Relaxed structures from a DFT study of interstitial H in amorphous In-Ga-Zn oxide (In:Ga:Zn = 2:3:1)

They can include metastable forms and reference structures, such as a clean host or a free molecule. Learned potentials proposed many of the starting structures, and made any amorphous part.

A periodic cell (Ga36HIn24O102Zn12, charge +1), relaxed in HSE06:
175
Lattice="12.9819 0 0 0 12.9819 0 0 0 12.9819" pbc="T T T"
In 10.652 0.189 0.014
O 10.499 10.761 0.003
O 0.396 9.507 0.175
Ga 8.629 4.705 0.276
Ga 2.878 3.217 0.535
O 2.281 12.029 0.597
O 3.642 9.043 0.723
O 7.08 3.806 0.783
O 7.041 10.834 0.865
O 6.573 7.902 0.957
Ga 8.856 10.618 0.987
In 1.124 0.789 1.076
O 12.83 2.488 1.095
O 1.778 4.638 1.145
Ga 0.371 6.082 1.063
In 11.449 9.244 1.223
O 10.061 4.221 1.315
Ga 3.254 5.783 1.331
O 11.77 7.231 1.251
In 6.789 12.891 1.27
O 4.308 4.167 1.365
O 9.327 8.843 1.364
In 3.93 11.031 1.448
Zn 1.78 9.017 1.5
Ga 4.99 8.263 1.776
O 10.347 1.081 1.942
O 2.816 1.863 1.911
O 1.689 7.155 1.891
Ga 8.004 7.817 2.103
Ga 5.88 3.936 2.212
O 4.905 12.663 2.185
Ga 9.885 2.801 2.462
O 4.308 6.763 2.507
Ga 12.838 3.427 2.622
O 12.563 5.228 2.587
O 8.521 6.154 2.633
In 10.641 6.161 2.613
O 9.646 11.152 2.642
Ga 4.205 1.215 2.912
O 5.093 9.732 2.898
O 12.578 9.962 2.918
O 7.94 0.37 3
O 2.501 10.319 3.033
O 5.718 2.275 3.094
O 0.861 12.97 3.082
Ga 9.733 12.871 3.196
O 8.354 3.123 3.477
H 6.859 9.434 3.458
Ga 0.924 11.172 3.467
O 6.187 5.053 3.619
O 7.665 8.904 3.632
O 11.273 3.066 3.683
Zn 1.567 7.073 3.818
O 0.993 2.894 3.98
O 10.618 8.04 3.961
Ga 7.169 1.64 4.102
Ga 8.007 4.896 4.113
Zn 9.367 9.833 4.085
Ga 1.547 1.185 4.341
O 2.47 5.467 4.347
Ga 3.979 9.771 4.387
In 4.477 6.228 4.515
Ga 12.074 9.102 4.54
O 3.385 1.032 4.571
O 9.903 5.384 4.63
O 10.549 0.124 4.835
O 3.299 8.098 4.803
O 6.048 0.21 4.885
Ga 1.367 4.299 5.15
O 0.442 8.016 5.084
Ga 11.149 4.137 5.181
O 0.574 11.001 5.286
O 10.862 10.257 5.404
O 6.154 7.367 5.498
O 5.59 10.115 5.544
Zn 9.997 7.118 5.584
O 12.691 4.961 5.73
Zn 12.008 12.095 5.687
Ga 6.622 11.717 5.775
O 0.861 0.521 5.922
O 7.817 1.893 5.872
O 8.087 10.596 5.9
O 7.518 4.675 5.973
O 3.075 10.596 5.987
Ga 7.026 8.852 6.201
In 4.703 0.97 6.317
In 9.722 1.316 6.294
O 4.641 5.298 6.406
In 2.03 8.529 6.399
Ga 1.839 11.96 6.476
O 10.537 3.174 6.614
O 2.074 3.437 6.579
Ga 6.369 5.942 6.613
O 8.618 7.973 6.693
Ga 7.232 3.171 7.106
In 9.803 10.734 7.16
O 10.973 7.156 7.303
O 3.05 0.352 7.396
O 1.815 6.455 7.358
O 5.769 12.237 7.356
O 5.503 2.504 7.45
In 4.609 10.309 7.492
In 12.735 6.202 7.574
O 9.474 12.77 7.617
In 1.405 1.84 7.698
In 3.176 4.861 7.754
O 12.32 1.507 7.921
O 11.749 11.417 7.859
O 3.706 8.474 8.01
O 0.787 8.896 8.028
O 6.432 9.242 8.075
Ga 11.44 3.112 8.265
O 6.635 6.358 8.322
Ga 9.509 7.659 8.316
O 1.46 11.632 8.263
O 8.027 3.58 8.651
Ga 0.133 10.455 8.703
O 12.374 4.544 8.768
O 9.521 9.519 8.886
In 11.058 0.162 8.977
O 2.93 3.313 9.081
In 2.166 7.609 9.207
O 4.118 11.252 9.241
O 10.3 2.13 9.301
Zn 4.749 2.578 9.288
In 5.333 7.631 9.271
Zn 5.718 12.543 9.311
Ga 2.736 12.719 9.277
Zn 7.574 9.845 9.51
O 3.718 6.136 9.628
O 1.591 1.183 9.674
O 0.279 6.813 9.729
In 7.452 5.146 9.828
O 9.138 6.606 9.762
O 4.403 0.779 10.084
O 7.075 11.622 10.324
O 5.664 3.863 10.519
O 12.583 10.27 10.497
O 10.056 12.176 10.585
Ga 9.314 2.586 10.728
Ga 2.056 2.72 10.732
Ga 12.853 5.227 10.696
O 7.823 1.453 10.793
Ga 3.67 10.393 10.831
O 2.299 8.901 10.914
O 5.031 9.043 10.874
O 2.384 11.808 10.938
O 6.156 6.446 10.962
In 10.245 10.019 10.966
O 0.461 3.55 11.145
Ga 8.318 12.72 11.101
Ga 4.407 5.21 11.195
O 11.16 5.024 11.432
Ga 10.133 6.529 11.376
In 0.132 8.217 11.436
O 11.011 8.154 11.434
O 8.047 9.309 11.352
O 8.382 3.992 11.482
O 3.322 3.778 11.742
In 6.553 2.706 11.997
Zn 3.718 8.035 12.031
Zn 6.424 10.382 12.006
In 3.831 0.251 12.139
O 10.482 2.022 12.056
Zn 7.279 7.571 12.095
In 0.774 11.3 12.109
O 0.545 6.339 12.225
O 4.654 11.277 12.283
O 2.296 1.65 12.384
Zn 11.988 3.157 12.405
O 3.906 6.308 12.636
O 8.804 6.429 12.67
O 5.654 1.115 12.916
O 12.638 12.805 12.875
O 8.583 12.694 12.952

A periodic cell (Ga36HIn24O102Zn12, charge +1), relaxed in r2SCAN:
175
Lattice="12.9819 0 0 0 12.9819 0 0 0 12.9819" pbc="T T T"
O 8.492 12.51 0.033
O 0.377 9.492 0.172
Ga 8.626 4.743 0.296
Ga 2.864 3.195 0.52
O 2.232 12.032 0.594
O 3.564 9.015 0.737
O 7.098 3.8 0.794
Ga 0.356 6.051 1.042
O 6.588 7.995 1.019
Ga 8.905 10.675 0.972
In 1.082 0.797 1.079
O 12.787 2.496 1.095
O 1.758 4.603 1.152
O 11.744 7.192 1.167
In 11.435 9.217 1.243
O 7.003 10.854 1.188
O 4.307 4.136 1.336
O 10.083 4.231 1.3
Ga 3.23 5.753 1.335
In 6.756 0.063 1.374
O 9.292 8.884 1.364
In 3.854 11.024 1.44
Zn 1.708 9.01 1.558
Ga 4.942 8.238 1.765
O 10.322 1.087 1.915
O 2.793 1.855 1.916
O 1.673 7.129 1.884
H 6.578 10.366 1.933
Ga 5.876 3.901 2.195
Ga 8 7.867 2.228
O 4.864 12.646 2.192
Ga 9.878 2.808 2.448
O 4.321 6.713 2.485
Ga 12.821 3.431 2.629
O 12.569 5.237 2.603
O 8.475 6.121 2.575
In 10.629 6.151 2.591
O 9.787 11.19 2.59
O 5.09 9.761 2.822
Ga 4.178 1.205 2.925
O 12.666 9.899 2.907
O 5.772 2.181 2.982
O 7.979 0.337 3.079
O 2.512 10.329 3.057
O 0.827 12.97 3.094
Ga 9.797 12.887 3.224
O 8.351 3.115 3.484
Ga 0.934 11.177 3.489
O 6.157 4.958 3.642
O 11.248 3.072 3.693
Zn 1.548 7.048 3.811
O 7.883 8.866 3.778
O 10.743 7.989 3.9
O 0.964 2.886 3.99
Zn 9.479 9.905 4.043
Ga 7.188 1.648 4.138
Ga 7.989 4.896 4.118
O 2.455 5.439 4.317
Ga 1.526 1.183 4.355
Ga 4.023 9.784 4.366
In 4.461 6.18 4.498
O 3.37 1.05 4.585
O 9.864 5.408 4.617
Ga 12.142 9.07 4.554
O 3.329 8.101 4.754
O 10.62 0.119 4.859
O 6.015 0.239 4.865
O 0.474 7.953 5.13
Ga 11.111 4.163 5.185
Ga 1.341 4.3 5.157
O 0.622 10.946 5.31
O 6.158 7.274 5.353
O 10.926 10.232 5.398
Zn 9.985 7.184 5.521
Ga 7.171 8.82 5.5
O 5.678 10.088 5.491
O 12.667 4.972 5.727
O 8.184 10.755 5.742
Ga 6.66 11.752 5.74
Zn 12.066 12.079 5.752
O 0.865 0.474 5.931
O 7.826 1.877 5.908
O 7.524 4.673 5.998
O 3.172 10.606 5.983
In 4.708 0.981 6.338
In 9.761 1.311 6.312
O 4.638 5.304 6.42
In 2.091 8.533 6.394
Ga 1.901 11.932 6.476
O 10.478 3.226 6.633
O 2.089 3.412 6.551
Ga 6.366 5.966 6.607
O 8.585 8.099 6.579
Ga 7.262 3.176 7.143
In 9.767 10.74 7.129
O 1.812 6.433 7.344
O 10.889 7.158 7.275
O 5.797 12.231 7.338
O 3.052 0.354 7.412
O 5.517 2.518 7.484
In 12.707 6.277 7.541
In 4.741 10.243 7.494
In 1.389 1.836 7.699
O 9.46 12.784 7.667
O 12.277 1.516 7.837
In 3.17 4.841 7.761
O 11.742 11.423 7.841
O 3.689 8.461 7.988
O 0.742 8.858 7.986
Ga 9.398 7.698 8.248
Ga 11.437 3.141 8.252
O 6.66 6.357 8.313
O 6.396 9.236 8.319
O 1.473 11.591 8.254
O 8.062 3.543 8.71
O 12.408 4.56 8.733
Ga 0.122 10.43 8.668
O 9.502 9.544 8.899
In 11.072 0.17 8.996
O 2.882 3.265 9.072
In 2.155 7.589 9.191
O 4.116 11.236 9.226
Zn 4.726 2.575 9.299
In 5.361 7.646 9.307
Zn 5.701 12.535 9.288
Ga 2.728 12.696 9.272
O 10.368 2.151 9.363
O 3.721 6.127 9.63
Zn 7.596 9.858 9.598
O 1.535 1.135 9.679
O 9.098 6.663 9.738
O 0.245 6.819 9.716
In 7.455 5.165 9.837
O 4.391 0.775 10.085
O 7.028 11.639 10.356
O 5.641 3.881 10.499
O 12.556 10.289 10.47
O 10.046 12.226 10.649
Ga 9.287 2.615 10.717
Ga 2.009 2.692 10.729
Ga 12.829 5.201 10.653
Ga 3.648 10.377 10.814
O 7.818 1.45 10.851
O 2.24 8.902 10.895
In 10.305 10.053 10.943
O 6.169 6.465 10.999
O 4.959 9.019 10.968
O 2.395 11.8 10.952
O 0.402 3.51 11.137
Ga 8.276 12.709 11.133
Ga 4.385 5.211 11.199
Ga 10.115 6.543 11.34
O 11.123 5.018 11.383
In 0.119 8.186 11.444
O 10.995 8.163 11.434
O 8.362 4.021 11.492
O 8.009 9.398 11.508
O 3.286 3.775 11.723
In 6.534 2.743 11.996
Zn 6.332 10.334 11.958
In 3.823 0.247 12.141
O 10.388 2.038 12.118
Zn 3.594 8.012 12.05
In 0.748 11.292 12.098
O 0.563 6.29 12.199
Zn 7.268 7.587 12.169
O 4.672 11.274 12.326
O 2.271 1.64 12.38
Zn 11.923 3.158 12.411
O 3.894 6.298 12.648
O 8.809 6.455 12.659
O 12.63 12.849 12.81
O 5.64 1.14 12.927
In 10.628 0.164 12.969
O 10.558 10.776 12.968

A periodic cell (Ga36HIn24O102Zn12, charge +1), relaxed in HSE06:
175
Lattice="12.9819 0 0 0 12.9819 0 0 0 12.9819" pbc="T T T"
In 10.64 0.152 0.011
O 8.513 12.499 0.033
O 0.371 9.494 0.163
Ga 8.631 4.737 0.275
Ga 2.866 3.203 0.527
O 2.224 12.014 0.594
O 3.582 9.026 0.738
O 7.092 3.808 0.774
O 6.589 7.993 1.04
Ga 8.908 10.674 0.971
In 1.11 0.782 1.077
O 12.824 2.477 1.106
O 1.767 4.619 1.144
Ga 0.354 6.066 1.052
O 11.745 7.212 1.202
In 11.441 9.225 1.247
O 7.004 10.857 1.174
O 4.304 4.141 1.347
O 10.06 4.232 1.305
Ga 3.239 5.758 1.326
In 6.753 0.05 1.358
O 9.298 8.894 1.384
In 3.847 11.033 1.444
Zn 1.721 9.012 1.532
Ga 4.944 8.248 1.78
O 10.312 1.093 1.913
O 2.797 1.858 1.914
O 1.668 7.14 1.889
H 6.574 10.374 1.913
Ga 5.88 3.905 2.185
Ga 8.005 7.875 2.241
O 4.862 12.659 2.173
Ga 9.872 2.816 2.45
O 4.299 6.731 2.493
Ga 12.824 3.422 2.63
O 12.548 5.218 2.573
O 8.496 6.144 2.604
In 10.632 6.155 2.6
O 9.76 11.202 2.594
O 5.073 9.776 2.828
Ga 4.179 1.211 2.92
O 12.631 9.929 2.914
O 7.965 0.358 3.047
O 5.758 2.199 2.998
O 2.499 10.324 3.049
O 0.851 12.972 3.092
Ga 9.777 12.897 3.215
O 8.344 3.119 3.475
Ga 0.93 11.178 3.485
O 6.162 4.978 3.616
O 11.25 3.067 3.684
Zn 1.589 7.071 3.82
O 7.879 8.868 3.789
O 10.743 7.984 3.923
O 0.967 2.891 3.996
Zn 9.479 9.902 4.042
Ga 7.176 1.647 4.124
Ga 7.987 4.898 4.111
O 2.455 5.444 4.343
Ga 1.534 1.188 4.355
Ga 4.012 9.779 4.374
In 4.463 6.171 4.495
O 3.377 1.056 4.58
O 9.871 5.388 4.622
Ga 12.135 9.075 4.553
O 3.327 8.1 4.771
O 10.591 0.126 4.853
O 6.031 0.222 4.874
O 0.494 7.996 5.116
Ga 11.117 4.146 5.182
Ga 1.336 4.302 5.166
O 0.617 10.981 5.304
O 6.141 7.275 5.358
O 10.92 10.234 5.406
Zn 9.99 7.158 5.534
Ga 7.171 8.807 5.506
O 5.668 10.072 5.502
O 12.66 4.973 5.727
Ga 6.648 11.725 5.747
Zn 12.048 12.082 5.743
O 8.171 10.728 5.776
O 0.873 0.495 5.933
O 7.818 1.895 5.884
O 7.498 4.682 5.978
O 3.161 10.602 5.987
In 4.709 0.956 6.327
In 9.725 1.306 6.299
O 4.626 5.302 6.416
In 2.087 8.527 6.406
Ga 1.892 11.937 6.477
O 10.517 3.176 6.619
O 2.052 3.43 6.585
Ga 6.353 5.972 6.608
O 8.57 8.053 6.585
Ga 7.229 3.186 7.115
In 9.77 10.739 7.131
O 10.908 7.165 7.284
O 5.783 12.21 7.333
O 3.056 0.347 7.4
O 1.794 6.438 7.361
O 5.506 2.493 7.456
In 4.728 10.227 7.499
In 12.699 6.247 7.561
O 9.463 12.78 7.643
In 1.396 1.823 7.694
In 3.162 4.859 7.757
O 12.304 1.506 7.909
O 11.73 11.421 7.853
O 3.678 8.457 7.99
O 0.766 8.883 8.003
Ga 9.409 7.696 8.243
Ga 11.436 3.12 8.261
O 6.615 6.339 8.319
O 6.372 9.233 8.342
O 1.454 11.623 8.255
O 8.015 3.559 8.676
O 12.374 4.556 8.744
Ga 0.122 10.445 8.675
O 9.5 9.541 8.888
In 11.047 0.168 8.986
O 2.924 3.307 9.081
In 2.15 7.598 9.197
O 4.1 11.229 9.222
O 10.328 2.144 9.342
Zn 4.743 2.576 9.284
In 5.352 7.643 9.317
Zn 5.698 12.512 9.281
Ga 2.734 12.696 9.268
O 3.715 6.148 9.643
Zn 7.602 9.855 9.596
O 1.591 1.166 9.669
O 9.089 6.656 9.72
O 0.256 6.813 9.723
In 7.447 5.16 9.825
O 4.41 0.769 10.08
O 7.035 11.643 10.359
O 5.648 3.874 10.517
O 12.559 10.291 10.474
O 10.044 12.204 10.629
Ga 2.045 2.711 10.723
Ga 12.821 5.208 10.665
Ga 9.324 2.601 10.752
Ga 3.635 10.379 10.814
O 7.855 1.445 10.888
O 2.238 8.897 10.901
In 10.313 10.048 10.942
O 2.386 11.802 10.95
O 6.173 6.462 10.993
O 4.951 9.029 10.966
O 0.434 3.527 11.127
Ga 8.29 12.697 11.137
Ga 4.389 5.212 11.195
Ga 10.107 6.54 11.318
O 11.118 5.024 11.37
In 0.111 8.188 11.441
O 10.993 8.159 11.401
O 8.378 4.008 11.48
O 8.006 9.398 11.507
O 3.299 3.778 11.736
Zn 6.32 10.34 11.941
In 6.552 2.737 11.989
In 3.841 0.255 12.121
O 10.454 2.005 12.102
Zn 3.605 8.016 12.053
In 0.748 11.291 12.099
O 0.533 6.304 12.211
Zn 7.268 7.582 12.178
O 4.658 11.286 12.322
O 2.299 1.637 12.38
Zn 12 3.102 12.401
O 3.901 6.299 12.645
O 8.81 6.446 12.643
O 12.634 12.832 12.833
O 5.663 1.133 12.913
O 10.559 10.763 12.967

A periodic cell (Ga36HIn24O102Zn12, charge +1), relaxed in r2SCAN:
175
Lattice="12.9819 0 0 0 12.9819 0 0 0 12.9819" pbc="T T T"
O 8.549 12.717 0.017
O 0.368 9.482 0.17
Ga 8.588 4.736 0.336
Ga 2.826 3.217 0.51
O 2.234 12.051 0.582
O 7.064 3.798 0.833
O 3.6 9.005 0.751
O 7.007 10.833 0.9
Ga 0.336 6.05 0.962
Ga 8.825 10.594 0.967
In 1.045 0.811 1.067
O 12.754 2.54 1.105
O 1.708 4.616 1.143
O 11.712 7.13 1.105
O 6.588 7.922 1.079
In 11.404 9.18 1.209
O 10.062 4.232 1.348
Ga 3.191 5.799 1.342
In 6.755 12.891 1.33
O 4.244 4.167 1.369
O 9.288 8.827 1.419
In 3.887 11.017 1.431
Zn 1.736 8.975 1.542
Ga 4.974 8.277 1.835
O 2.768 1.86 1.895
O 1.623 7.106 1.868
O 10.385 1.126 1.956
Ga 5.821 3.921 2.208
O 4.86 12.64 2.229
Ga 7.989 7.852 2.294
Ga 9.87 2.809 2.501
O 4.288 6.741 2.51
Ga 12.82 3.462 2.65
O 8.427 6.074 2.576
In 10.577 6.124 2.553
O 9.688 11.184 2.581
O 12.611 5.302 2.69
Ga 4.177 1.224 2.89
O 5.036 9.787 2.899
O 12.571 9.928 2.887
O 7.979 0.373 3.017
O 5.744 2.208 2.986
O 2.441 10.29 3.007
O 0.837 12.956 3.073
Ga 9.777 12.887 3.178
Ga 0.885 11.158 3.455
O 8.361 3.086 3.587
O 11.233 3.143 3.749
O 6.114 4.936 3.68
Zn 1.032 6.682 3.702
O 10.795 7.821 3.861
O 7.94 8.741 3.93
O 0.947 2.865 4.006
Ga 7.183 1.651 4.093
Zn 9.204 10.175 4.147
Ga 7.93 4.878 4.162
Ga 1.561 1.162 4.317
O 2.356 5.441 4.344
Ga 3.896 9.803 4.33
In 4.36 6.178 4.512
Ga 12.071 9.006 4.464
O 3.403 1.074 4.574
O 9.74 5.439 4.686
O 10.75 0.034 4.758
O 3.449 8.125 4.894
O 6.209 0.378 5.072
O 0.436 7.924 5.051
Ga 1.312 4.252 5.204
Ga 11.054 4.274 5.218
H 6.328 10.619 5.229
O 0.688 10.897 5.298
O 6.224 6.97 5.418
O 10.871 10.139 5.361
Zn 9.985 7.242 5.513
O 5.805 9.855 5.537
Ga 7.139 8.507 5.584
O 12.648 5.03 5.71
O 8.208 11.126 5.697
Zn 12.032 11.852 5.729
O 0.91 0.45 5.895
O 3.368 10.791 5.898
O 7.466 4.397 6.047
O 8.123 1.617 6.076
In 10.222 1.326 6.233
In 2.048 8.413 6.345
In 4.727 0.967 6.363
O 4.488 5.14 6.384
Ga 1.954 11.917 6.428
Ga 7.508 12.712 6.402
O 1.964 3.397 6.646
O 8.672 8.281 6.635
O 10.427 3.347 6.677
Ga 6.236 5.612 6.656
In 9.692 10.569 7.102
Ga 7.485 2.98 7.28
O 1.793 6.431 7.349
O 10.856 7.107 7.288
O 3.074 0.365 7.415
In 4.857 10.315 7.466
O 6.029 12.338 7.499
O 9.334 12.736 7.519
O 12.057 1.437 7.601
In 1.277 1.73 7.626
O 5.709 2.401 7.588
In 12.689 6.258 7.569
In 3.084 4.819 7.838
O 11.669 11.377 7.798
O 0.744 8.875 7.941
O 3.703 8.518 7.966
O 1.443 11.622 8.196
Ga 11.396 3.138 8.275
O 6.578 6.208 8.303
Ga 9.428 7.684 8.315
O 6.436 9.184 8.293
Ga 0.113 10.444 8.642
O 12.448 4.502 8.726
O 8.241 3.516 8.853
O 9.504 9.511 8.937
In 10.927 0.076 8.952
O 2.942 3.226 9.111
In 2.17 7.645 9.176
O 4.122 11.264 9.179
Zn 4.774 2.56 9.324
In 5.35 7.629 9.269
Ga 2.706 12.716 9.257
O 10.461 2.076 9.423
Zn 5.689 12.578 9.414
O 1.429 1.144 9.608
O 3.693 6.127 9.625
O 0.246 6.82 9.675
Zn 7.539 9.828 9.651
O 9.083 6.626 9.761
In 7.432 5.16 9.902
O 4.31 0.784 10.122
O 12.555 10.286 10.444
O 7.009 11.611 10.441
O 5.65 3.879 10.539
Ga 9.204 2.636 10.613
O 9.984 12.177 10.606
O 7.744 1.444 10.745
Ga 1.993 2.683 10.706
Ga 12.846 5.212 10.651
Ga 3.662 10.399 10.783
O 2.258 8.908 10.896
O 4.986 9.043 10.926
O 2.352 11.798 10.9
O 6.143 6.49 11.004
In 10.229 10.016 10.978
O 0.403 3.52 11.143
Ga 4.364 5.21 11.209
Ga 8.251 12.733 11.164
O 11.136 5.019 11.373
Ga 10.113 6.533 11.373
O 11.006 8.144 11.423
In 0.128 8.218 11.403
O 8.327 4.004 11.542
O 8.054 9.316 11.473
O 3.271 3.772 11.73
In 6.533 2.704 12.039
Zn 3.682 8.043 12.046
O 10.318 2.095 12.086
O 0.583 6.311 12.139
Zn 6.366 10.365 12.065
In 0.741 11.292 12.096
In 3.773 0.247 12.174
Zn 7.257 7.588 12.206
O 4.602 11.275 12.292
O 2.213 1.646 12.355
Zn 11.876 3.17 12.371
O 3.848 6.304 12.64
O 8.802 6.435 12.676
O 12.59 12.828 12.832
O 5.612 1.108 12.942
In 10.606 0.243 12.973
O 10.478 10.74 12.98

A periodic cell (Ga36HIn24O102Zn12, charge +1), relaxed in HSE06:
175
Lattice="12.9819 0 0 0 12.9819 0 0 0 12.9819" pbc="T T T"
In 10.613 0.269 0.008
O 8.576 12.721 0.012
O 0.366 9.493 0.159
Ga 8.598 4.726 0.315
Ga 2.827 3.229 0.514
O 2.232 12.052 0.567
O 7.064 3.809 0.817
O 3.615 9.017 0.756
O 7.022 10.847 0.878
Ga 0.341 6.071 0.965
Ga 8.832 10.59 0.975
In 1.06 0.81 1.052
O 12.774 2.537 1.105
O 1.716 4.635 1.137
O 11.716 7.152 1.126
O 6.59 7.928 1.102
In 11.409 9.189 1.208
Ga 3.201 5.808 1.336
In 6.756 12.885 1.311
O 4.242 4.178 1.379
O 10.047 4.236 1.356
O 9.296 8.833 1.448
In 3.874 11.029 1.428
Zn 1.743 8.98 1.522
O 2.77 1.865 1.885
O 1.627 7.117 1.868
Ga 4.976 8.291 1.852
O 10.374 1.136 1.963
Ga 5.826 3.935 2.197
O 4.858 12.652 2.198
Ga 7.997 7.851 2.308
Ga 9.874 2.821 2.51
O 4.281 6.754 2.52
Ga 12.833 3.468 2.644
O 8.451 6.087 2.602
In 10.582 6.132 2.552
O 9.662 11.197 2.591
O 12.608 5.304 2.67
Ga 4.182 1.232 2.874
O 5.008 9.803 2.91
O 12.539 9.952 2.891
O 7.965 0.382 2.991
O 5.74 2.222 2.968
O 2.421 10.298 2.996
O 0.856 12.965 3.058
Ga 9.762 12.896 3.178
Ga 0.87 11.169 3.446
O 8.365 3.076 3.599
O 11.247 3.156 3.735
O 6.127 4.943 3.669
Zn 1.036 6.683 3.699
O 10.807 7.792 3.884
O 7.932 8.735 3.942
O 0.957 2.877 4.004
Ga 7.17 1.654 4.063
Ga 7.933 4.87 4.171
Zn 9.179 10.184 4.157
Ga 1.577 1.173 4.3
Ga 3.859 9.812 4.328
O 2.348 5.45 4.373
In 4.351 6.184 4.514
Ga 12.06 9.005 4.457
O 3.417 1.092 4.559
O 9.734 5.416 4.708
O 10.729 0.04 4.761
O 3.446 8.134 4.91
O 0.452 7.958 5.025
O 6.217 0.409 5.072
Ga 1.307 4.251 5.219
Ga 11.059 4.261 5.217
H 6.357 10.597 5.287
O 0.68 10.931 5.285
O 6.204 6.953 5.428
O 10.856 10.125 5.37
Zn 9.989 7.217 5.529
Ga 7.132 8.478 5.589
O 5.822 9.836 5.568
O 12.643 5.031 5.715
O 8.208 11.133 5.712
Zn 12.006 11.832 5.727
O 0.939 0.47 5.88
O 3.378 10.813 5.887
O 7.444 4.382 6.049
O 8.132 1.601 6.112
In 10.213 1.304 6.255
In 4.728 0.961 6.358
O 4.465 5.136 6.377
In 2.039 8.365 6.353
Ga 1.954 11.923 6.419
Ga 7.5 12.718 6.399
O 8.659 8.243 6.642
O 10.46 3.312 6.666
O 1.924 3.409 6.682
Ga 6.214 5.592 6.656
In 9.691 10.569 7.107
Ga 7.474 2.968 7.284
O 10.877 7.117 7.303
O 3.084 0.367 7.406
O 1.771 6.421 7.367
In 4.84 10.288 7.465
O 6.024 12.333 7.483
O 9.35 12.716 7.524
O 12.064 1.409 7.62
In 1.275 1.708 7.61
O 5.703 2.387 7.582
In 12.676 6.221 7.596
In 3.078 4.825 7.839
O 11.668 11.362 7.804
O 0.777 8.891 7.949
O 3.694 8.501 7.964
O 1.431 11.651 8.184
Ga 11.402 3.109 8.275
O 6.526 6.17 8.312
Ga 9.439 7.683 8.314
O 6.409 9.173 8.318
Ga 0.126 10.451 8.642
O 12.416 4.491 8.743
O 8.221 3.514 8.855
O 9.494 9.509 8.926
In 10.919 0.056 8.951
O 2.978 3.269 9.133
In 2.168 7.649 9.182
O 4.112 11.253 9.166
Zn 4.785 2.558 9.325
In 5.343 7.619 9.278
Ga 2.712 12.721 9.25
O 10.436 2.053 9.397
Zn 5.688 12.556 9.398
O 1.465 1.172 9.589
O 3.686 6.14 9.636
Zn 7.535 9.829 9.648
O 9.078 6.615 9.746
O 0.256 6.814 9.679
In 7.423 5.154 9.899
O 4.318 0.771 10.115
O 12.572 10.286 10.442
O 7.015 11.616 10.443
Ga 9.207 2.627 10.604
O 5.655 3.874 10.564
O 9.982 12.15 10.59
Ga 2.013 2.698 10.701
Ga 12.849 5.224 10.668
O 7.76 1.438 10.763
Ga 3.654 10.401 10.776
O 2.258 8.903 10.896
O 4.979 9.05 10.926
O 2.344 11.795 10.887
O 6.149 6.491 10.998
In 10.211 10.004 10.984
O 0.426 3.538 11.138
Ga 4.36 5.209 11.207
Ga 8.266 12.725 11.165
O 11.144 5.032 11.381
Ga 10.108 6.531 11.354
O 11.006 8.14 11.383
In 0.121 8.231 11.394
O 8.338 3.995 11.532
O 8.055 9.313 11.468
O 3.276 3.776 11.743
In 6.548 2.7 12.039
O 10.351 2.087 12.057
O 0.567 6.337 12.146
Zn 3.686 8.05 12.051
Zn 6.359 10.376 12.053
In 0.738 11.299 12.089
In 3.785 0.252 12.158
Zn 7.258 7.582 12.217
O 2.233 1.644 12.347
O 4.587 11.283 12.287
Zn 11.906 3.16 12.359
O 3.857 6.308 12.638
O 8.806 6.426 12.663
O 12.584 12.818 12.847
O 5.631 1.1 12.923
O 10.473 10.715 12.979
